Relaxed structures: amorphous Zn50In32Ga18 oxide

A learned potential made each cell by melting and quenching, and DFT then relaxed it at 0 K.

A cell of the glass, with its volume free (Ga8In14O55Zn22), relaxed in r2SCAN+rVV10:
99
Lattice="10.8548 0 0 0 10.8548 0 0 0 10.8548" pbc="T T T"
Ga 9.92 1.28 0.082
O 5.952 6.009 0.242
Zn 8.855 6.674 0.16
O 10.711 7.18 0.226
In 4.193 7.147 0.295
In 1.742 3.655 0.457
Ga 7.892 9.549 0.536
O 9.558 10.366 0.487
O 2.412 6.197 0.632
In 2.226 0.229 1.029
O 6.383 3.283 1.241
O 6.704 10.835 1.225
O 9.198 2.257 1.523
Zn 9.281 4.294 1.501
O 1.268 9.293 1.473
Zn 7.318 1.766 1.941
Zn 1.049 7.282 1.861
O 0.325 4.053 2
Zn 6.709 6.613 1.986
O 7.599 8.413 2.042
O 3.059 3.508 2.079
O 8.567 5.961 2.086
O 4.51 8.23 2.107
O 3.941 0.48 2.274
Zn 4.99 3.848 2.421
O 1.179 0.975 2.791
Zn 10.635 2.348 2.915
O 5.365 5.687 3.101
Ga 4.28 9.783 3.144
Zn 7.297 10.06 3.142
Zn 1.735 4.507 3.266
Zn 8.881 7.505 3.363
In 0.447 9.899 3.448
In 2.976 1.925 3.544
O 10.791 7.83 3.514
O 1.994 6.342 3.581
In 3.857 7.093 3.721
O 9.194 10.009 3.694
O 7.36 1.169 3.84
O 4.82 2.925 4.138
O 2.788 9.166 4.093
O 5.715 9.826 4.37
O 9.872 2.531 4.643
O 1.855 3.32 4.766
Zn 6.162 5.485 4.816
Ga 0.795 6.967 4.925
O 7.696 6.983 4.854
In 5.671 1.266 5.013
In 9.125 0.687 5.054
O 10.594 5.564 5.345
O 3.527 0.939 5.397
O 4.787 6.972 5.531
Zn 6.358 8.267 5.515
O 0.433 10.617 5.497
In 0.12 3.582 6.029
In 2.44 10.086 6.032
Zn 3.136 2.686 6.203
O 1.655 7.887 6.293
O 6.872 4.755 6.366
In 8.743 5.863 6.436
O 6.001 1.198 7.016
O 8.887 0.438 7.094
O 3.957 4.136 7.128
O 9.408 4.064 7.332
In 3.628 7.14 7.262
O 3.937 9.251 7.333
O 6.707 8.691 7.353
Zn 0.001 0.284 7.518
O 1.512 2.913 7.481
O 9.475 7.464 7.52
Ga 5.644 4.58 7.721
Zn 5.579 10.285 7.713
Zn 0.411 8.128 7.819
O 1.886 0.128 7.935
In 8.492 9.289 8.193
In 7.547 1.719 8.345
O 2.22 6.036 8.321
Ga 2.49 4.237 8.382
O 5.178 6.254 8.424
O 10.405 9.702 8.772
O 6.438 3.495 9.007
Zn 2.337 1.567 9.102
Zn 6.257 7.664 9.127
Zn 3.023 9.591 9.096
Zn 9.79 3.979 9.185
O 6.869 10.748 9.282
O 9.291 2.065 9.422
O 1.659 8.265 9.451
O 3.11 3.228 9.791
O 0.649 4.659 9.813
Ga 1.262 6.457 9.971
O 4.809 8.728 10.015
O 7.919 8.189 10.081
O 3.516 0.266 10.246
O 8.542 4.799 10.494
Ga 6.721 4.343 10.638
Zn 0.112 9.128 10.603
Zn 5.356 10.657 10.666
O 0.944 1.574 10.81

A cell of the glass, with its volume free (Ga8In14O55Zn22), relaxed in r2SCAN+rVV10:
99
Lattice="10.6675 0 0 0 10.6675 0 0 0 10.6675" pbc="T T T"
Ga 4.07 2.396 0.088
O 1.845 6.343 0.22
Zn 6.017 7.129 0.181
O 6.955 10.46 0.243
O 1.999 9.164 0.402
In 7.077 4.088 0.532
Zn 9.101 6.433 0.841
In 8.7 9.477 0.846
O 7.947 2.239 0.869
Zn 9.95 2.218 0.891
O 4.918 8.796 0.852
In 3.276 7.541 1.024
In 1.472 4.514 1.078
O 9.988 0.369 1.15
O 7.528 7.651 1.252
O 10.22 8.06 1.285
O 5.77 5.428 1.594
Zn 3.999 0.125 1.726
Zn 0.903 10.271 1.691
O 4.006 2.32 1.912
O 8.482 4.949 1.874
Zn 7.219 1.069 2.312
O 0.546 2.895 2.326
Zn 6.293 9.11 2.413
O 0.373 5.693 2.665
O 2.365 0.281 2.777
O 2.836 4.528 2.768
O 5.475 0.124 2.912
In 4.912 3.997 2.935
Zn 7.148 6.268 2.865
Zn 9.865 4.163 3.048
O 8.097 10.038 3.023
O 2.924 7.573 3.246
O 6.597 2.68 3.338
In 10.309 7.539 3.334
In 2.323 2.378 3.382
O 6.008 7.75 3.713
O 0.253 9.462 3.797
Zn 1.894 5.802 3.944
Zn 2.24 9.319 3.924
O 8.519 6.863 4.2
Zn 5.306 1.335 4.359
O 5.659 5.168 4.609
O 4.105 2.848 4.709
In 4.405 6.928 4.682
Zn 7.624 3.209 4.815
In 9.24 10.196 4.845
O 9.428 3.91 4.932
O 0.549 6.757 5.204
Zn 7.142 7.997 5.236
O 1.417 2.263 5.34
O 8.387 1.357 5.482
Zn 9.497 5.77 5.523
O 3.097 5.46 5.602
O 2.86 9.921 5.601
Zn 10.075 2.287 6.039
Ga 4.743 4.249 5.991
O 5.615 0.649 6.127
Ga 1.807 0.615 6.249
O 5.209 7.938 6.344
O 8.324 8.958 6.355
O 0.009 0.163 6.543
O 6.671 3.216 6.625
Zn 4.538 9.772 6.577
In 1.864 4.04 6.707
Zn 1.229 7.295 6.891
Ga 7.192 1.248 7.013
O 8.504 5.862 7.185
O 3.78 3.554 7.484
O 5.482 5.532 7.538
O 0.196 3.079 7.64
Zn 4.554 1.754 7.672
Ga 7.1 4.686 7.725
O 2.791 0.998 7.751
O 1.038 5.603 7.811
Ga 5.104 7.371 8.175
In 8.481 7.822 8.169
O 1.405 8.566 8.238
O 8.622 1.23 8.257
Ga 10.074 0.082 8.359
O 4.35 9.212 8.544
O 6.038 0.913 8.62
In 9.979 4.735 8.729
O 6.639 8 9.063
Zn 4.16 4.709 9.175
In 2.504 10.139 9.211
Zn 1.202 2.477 9.292
O 7.949 4.226 9.273
O 9.496 9.255 9.321
O 0.757 0.653 9.461
O 9.589 6.594 9.637
O 4.41 6.555 9.778
Ga 5.521 10.01 9.823
Zn 7.527 1.421 9.851
In 0.601 7.825 10.038
O 5.424 3.403 10.062
O 2.673 3.461 10.148
O 4.02 0.547 10.44
O 10.637 3.677 10.444

A cell of the glass, with its volume free (Ga8In14O55Zn22), relaxed in r2SCAN+rVV10:
99
Lattice="10.7891 0 0 0 10.7891 0 0 0 10.7891" pbc="T T T"
O 0.098 6.965 0.17
O 8.642 3.965 0.296
O 0.732 4.025 0.386
Zn 4.342 6.062 0.384
O 5.026 10.124 0.478
Ga 7.208 5.444 0.572
O 0.474 1.115 0.904
O 5.984 7.107 0.947
O 3.052 7.823 0.876
In 9.811 2.573 1.345
O 9.822 9.046 1.439
O 8.251 1.071 1.516
Zn 2.272 1.771 1.552
Zn 3.633 9.568 1.646
O 5.05 1.868 1.842
Zn 1.9 4.408 1.839
O 3.69 5.173 2.036
Zn 0.613 10.23 2.02
O 6.755 4.652 2.202
In 10.402 7.07 2.282
Zn 5.028 3.707 2.442
O 2.467 0.041 2.469
Zn 8.789 10.273 2.578
In 2.812 7.106 2.835
O 8.446 6.772 2.936
In 6.393 7.838 2.938
O 1.002 5.661 3.13
O 1.056 8.413 3.068
O 4.414 8.525 3.139
O 2.185 2.794 3.193
O 7.1 9.712 3.196
In 6.117 0.763 3.276
O 9.971 3.118 3.308
Ga 7.586 5.309 3.71
O 10.275 0.042 3.81
Zn 0.774 3.78 4.204
In 2.838 1.073 4.325
O 5.013 3.453 4.408
O 6.088 6.342 4.391
O 7.442 1.583 4.636
O 4.69 0.293 4.733
In 9.477 1.804 4.864
O 3.121 6.921 4.908
Zn 4.009 9.139 4.944
In 0.354 9.21 4.875
In 4.205 5.153 5.118
O 8.086 4.424 5.208
Zn 1.371 6.15 5.212
Zn 6.61 3.132 5.437
O 2.231 9.898 5.482
O 2.224 4.492 5.63
O 10.681 7.143 5.652
O 10.673 3.421 6.039
O 2.47 1.688 6.282
Zn 6.309 6.979 6.25
O 4.889 8.399 6.515
O 10.083 9.506 6.632
In 9.312 5.296 6.67
O 9.193 1.21 6.915
O 8.049 6.97 6.911
Ga 1.741 3.278 6.973
O 5.015 5.662 7.03
Zn 4.271 1.893 7.165
O 6.06 2.702 7.266
Zn 8.304 8.764 7.294
Zn 2.396 10.591 7.303
Zn 7.29 1.236 7.463
O 7.07 10.147 7.627
In 0.237 7.817 7.687
Ga 5.344 9.623 7.839
Zn 9.868 2.673 7.991
In 3.8 7.027 8.011
O 3.426 3.483 8.056
O 0.013 5.82 8.131
O 4.185 0.208 8.208
Ga 10.044 10.685 8.152
O 8.675 4.122 8.37
Zn 5.188 4.268 8.388
O 2.135 8.153 8.402
O 1.031 0.049 8.552
O 0.861 3.009 8.627
O 9.694 8.876 8.964
O 5.249 8.191 9.069
O 9.367 1.032 9.511
Zn 7.426 3.32 9.619
O 6.673 1.517 9.735
Zn 2.343 3.944 9.719
O 3.109 5.801 9.689
Zn 1.113 1.409 9.862
In 10.049 5.169 9.98
O 5.93 4.623 10.168
Zn 1.855 7.362 10.253
O 8.387 6.568 10.482
Ga 7.982 0.454 10.585
In 4.797 1.275 10.58
O 2.946 2.154 10.573
Ga 9.205 8.246 10.627
O 7.643 9.412 10.621
Ga 5.965 8.657 10.671

A cell of the glass, with its volume free (Ga8In14O55Zn22), relaxed in r2SCAN+rVV10:
99
Lattice="10.7866 0 0 0 10.7866 0 0 0 10.7866" pbc="T T T"
O 0.639 7.735 0.247
O 4.137 8.326 0.228
Ga 3.252 9.908 0.187
In 6.67 5.384 0.342
O 6.767 7.588 0.551
O 10.092 10.283 0.785
Zn 10.451 6.06 1.028
In 5.569 1.738 1.125
O 2.266 5.548 1.062
Zn 3.889 4.59 1.211
O 8.578 5.26 1.192
In 8.477 0.599 1.485
O 3.822 2.721 1.548
Ga 0.028 8.787 1.612
In 2.079 1.653 1.681
O 9.506 2.435 1.668
Ga 4.998 7.749 1.749
O 6.544 3.579 1.836
O 2.573 10.42 1.82
O 5.27 5.911 1.944
Zn 7.777 8.125 2.126
Ga 8.366 3.766 2.207
O 9.533 7.506 2.177
O 6.665 0.626 2.485
O 0.442 5.313 3.052
O 3.562 7.854 3.112
O 6.122 8.561 3.054
In 2.346 6.129 3.196
O 8.706 9.862 3.282
O 0.659 8.947 3.353
O 1.244 1.865 3.505
Zn 2.513 9.492 3.534
In 5.716 4.613 3.634
Zn 9.609 6.209 3.642
O 3.674 4.631 3.831
O 8.837 4.409 3.909
In 0.201 3.527 4.131
In 6.87 10.196 4.221
Zn 4.988 7.594 4.531
Ga 9.978 9.179 4.468
O 6.584 3.14 4.796
O 6.263 6.231 4.818
Zn 2.238 1.731 5.192
O 9.774 7.397 5.189
O 2.434 10.437 5.225
O 2.222 6.468 5.427
O 5.646 0.309 5.518
O 9.836 2.697 5.642
O 1.716 3.598 5.618
Ga 8.191 3.574 5.653
Zn 7.848 6.888 5.671
Zn 3.283 4.761 5.76
O 7.451 8.79 5.953
O 9.971 10.263 5.988
O 4.355 8.549 6.069
Ga 4.038 10.49 6.222
Zn 0.466 6.664 6.352
O 3.638 1.649 6.523
In 5.629 2.279 6.456
O 8.173 5.183 6.665
Zn 1.069 10.253 6.698
O 4.833 4.394 6.901
Zn 2.862 7.631 6.901
O 7.681 2.223 7.084
In 9.71 1.487 7.335
O 0.988 8.424 7.326
Zn 5.888 8.802 7.292
Zn 1.162 3.442 7.443
O 1.14 1.297 7.509
Zn 6.368 5.439 7.531
In 8.934 9.156 7.544
O 0.421 5.266 7.682
O 4.2 10.294 8.078
O 5.899 7.129 8.345
O 5.399 2.174 8.64
In 9.321 5.199 8.602
O 8.968 7.37 8.632
O 7.086 9.678 8.621
In 3.072 1.278 8.661
O 2.693 6.877 8.747
O 9.825 10.68 8.723
Zn 4.483 3.902 8.78
O 9.536 2.934 8.898
O 2.552 3.427 8.898
Zn 7.476 2.65 9.097
Zn 5.884 0.27 9.231
O 7.327 4.665 9.252
Zn 1.21 8.187 9.258
Zn 4.428 7.032 9.581
Zn 7.335 7.944 9.566
O 1.863 10.061 9.716
In 1.86 5.257 9.789
Ga 0.245 0.137 10.071
O 4.696 5.13 10.22
O 10.689 4.886 10.329
O 4.307 0.581 10.534
O 7.225 1.323 10.611
O 0.99 1.724 10.694
Zn 10.296 3.013 10.686

A cell of the glass, with its volume free (Ga8In14O55Zn22), relaxed in r2SCAN+rVV10:
99
Lattice="10.6282 0 0 0 10.6282 0 0 0 10.6282" pbc="T T T"
O 9.605 6.735 0.099
In 8.001 2.795 0.321
O 7.258 8.449 0.581
O 1.307 4.045 0.838
In 5.423 7.462 0.761
O 4.203 2.841 0.873
Ga 2.489 9.563 0.856
O 4.26 9.184 1.015
O 1.961 0.656 1.29
Zn 5.307 4.517 1.268
Ga 2.162 6.306 1.345
O 9.624 10.239 1.441
O 3.978 6.123 1.49
O 9.811 2.215 1.698
Zn 8.576 6.44 1.737
Zn 7.698 10.029 1.696
O 6.026 0.303 1.781
O 6.698 6.04 1.79
O 1.803 8.174 1.981
O 7.113 2.951 2.124
Ga 0.208 3.648 2.245
Zn 5.352 2.118 2.363
Zn 0.111 9.038 2.498
O 9.556 4.907 2.764
Zn 4.835 9.942 2.919
Ga 9.7 0.923 3.046
O 9.374 7.745 3.021
Zn 2.196 1.282 3.072
O 1.67 5.734 3.055
O 5.082 4.173 3.218
O 4.035 1.338 3.628
O 1.388 3.044 3.636
O 0.676 0.05 3.691
In 5.871 6.161 3.741
O 6.117 8.289 3.652
O 8.284 10.491 3.727
In 7.952 3.745 3.801
In 3.14 4.293 3.819
Zn 2.79 7.578 3.821
In 10.582 6.479 4.097
Zn 7.984 8.6 4.184
O 3.6 9.311 4.306
O 9.334 2.23 4.462
O 3.931 6.195 4.594
O 7.47 5.473 4.898
O 1.265 7.905 5.034
O 6.631 2.599 5.103
Zn 0.133 3.232 5.231
Zn 7.747 0.934 5.283
In 1.881 10.046 5.306
Zn 5.278 8.886 5.413
In 4.695 1.602 5.602
O 10.315 5.17 5.602
O 3.666 3.71 5.778
O 8.696 8.032 5.884
O 6.054 10.57 5.923
Ga 4.27 5.681 6.38
O 2.815 1.011 6.491
O 5.247 7.383 6.587
Ga 6.682 3.473 6.746
In 8.591 6.049 6.705
Zn 1.676 7.718 6.993
O 0.745 9.83 7.021
O 0.73 3.234 7.077
O 8.576 0.772 7.192
Zn 2.65 2.915 7.235
O 8.394 3.893 7.213
Zn 0.853 5.185 7.216
In 9.386 9.426 7.188
O 5.645 4.866 7.307
O 2.671 5.942 7.315
O 5.633 2.115 7.538
O 3.146 8.85 7.647
O 0.027 6.839 7.839
Zn 6.666 0.41 7.953
In 9.722 2.393 8.11
Ga 4.815 8.234 8.166
In 2.258 10.607 8.378
O 7.701 6.834 8.461
O 5.905 9.507 8.886
O 3.146 3.593 9.005
Zn 6.361 5.592 8.959
Zn 3.199 5.56 9.21
O 9.425 9.219 9.246
O 0.681 1.343 9.27
O 4.766 6.807 9.442
In 5.063 2.607 9.507
O 3.71 0.85 9.639
Zn 0.445 7.741 9.551
O 9.472 3.624 9.775
Ga 8.324 7.859 9.839
O 6.886 1.348 9.878
O 1.442 9.344 9.995
O 6.349 4.166 10.207
O 1.653 6.281 10.2
Zn 10.607 5.061 10.267
Zn 10.463 10.621 10.399
Zn 5.418 10.539 10.52
In 2.281 2.328 10.61

A cell of the glass, with its volume free (Ga8In14O55Zn22), relaxed in r2SCAN+rVV10:
99
Lattice="10.7593 0 0 0 10.7593 0 0 0 10.7593" pbc="T T T"
O 6.551 0.49 0.082
O 3.571 0.605 0.45
O 7.086 8.282 0.393
In 6.596 2.87 0.461
O 2.478 3.01 0.47
O 4.726 5.936 0.463
Zn 0.603 7.087 0.501
Ga 0.837 3.87 0.578
O 1.545 5.501 1.004
In 7.996 6.53 1.02
Zn 9.193 1.797 1.133
In 5.183 7.731 1.349
Zn 2.636 9.928 1.321
Zn 7.455 9.971 1.299
In 3.477 4.671 1.528
O 10.515 3.025 1.847
O 1.265 8.412 1.753
O 9.148 0.048 1.863
O 5.129 3.359 1.878
Zn 3.641 1.857 2.017
O 7.742 2.745 2.316
O 9.454 5.976 2.314
Zn 0.077 9.923 2.25
O 1.612 0.303 2.494
O 3.966 8.926 2.503
O 6.582 6.926 2.755
Zn 9.114 4.133 2.858
Zn 1 1.975 3.03
O 2.448 3.296 3.109
O 6.942 9.745 3.19
O 4.885 1.245 3.34
O 3.491 6.022 3.286
Ga 6.2 2.527 3.497
In 2.333 7.792 3.486
Zn 4.97 10.181 3.636
Zn 9.808 7.232 3.72
Zn 5.428 5.814 3.807
O 10.082 9.125 3.909
In 8.545 0.223 3.99
O 10.496 1.057 4.482
O 5.806 4.07 4.473
In 2.036 4.763 4.458
O 0.774 6.429 4.506
O 9.498 3.988 4.723
In 6.995 8.28 4.757
O 7.312 1.747 4.949
O 2.388 9.151 5.002
O 8.541 6.893 5.329
Ga 10.303 2.548 5.548
O 5.309 9.822 5.538
In 0.505 9.865 5.479
O 5.701 6.797 5.55
O 8.118 9.854 5.748
O 1.166 3.375 5.85
Ga 4.69 3.814 5.885
In 10.039 5.574 5.99
O 3.331 5.068 6.093
Zn 6.596 0.282 6.322
O 4.228 2.059 6.27
In 3.568 10.163 6.604
Zn 2.279 2.08 6.749
Zn 7.667 2.952 6.687
Zn 7.04 5.922 6.702
Zn 4.132 6.786 6.702
O 1.62 0.259 6.892
O 9.476 2.104 7.089
O 5.803 4.056 7.347
O 8.496 4.736 7.288
O 10.609 8.869 7.305
O 3.527 8.362 7.544
Zn 8.789 9.509 7.536
O 0.443 5.712 7.678
O 6.747 1.554 7.828
Zn 2.102 4.754 7.969
Ga 4.972 2.243 8.08
O 6.976 9.762 8.321
O 2.746 2.985 8.405
O 4.046 0.605 8.532
O 6.518 6.584 8.455
Zn 0.105 7.368 8.534
O 3.486 5.981 8.694
Zn 0.834 10.013 8.685
In 10.267 1.861 8.964
O 9.378 10.69 9.039
Ga 3.19 7.741 9.234
Ga 7.608 0.577 9.256
In 9.062 4.949 9.263
Zn 6.413 8.253 9.261
In 5.355 5.13 9.355
O 1.137 0.841 9.721
O 10.716 3.775 9.719
O 1.465 8.27 9.668
O 5.116 3.065 9.77
Ga 2.767 1.733 9.854
O 8.419 2.213 10.13
Zn 4.899 10.522 10.071
O 9.704 6.771 10.159
O 4.513 8.599 10.234
O 7.425 4.856 10.614
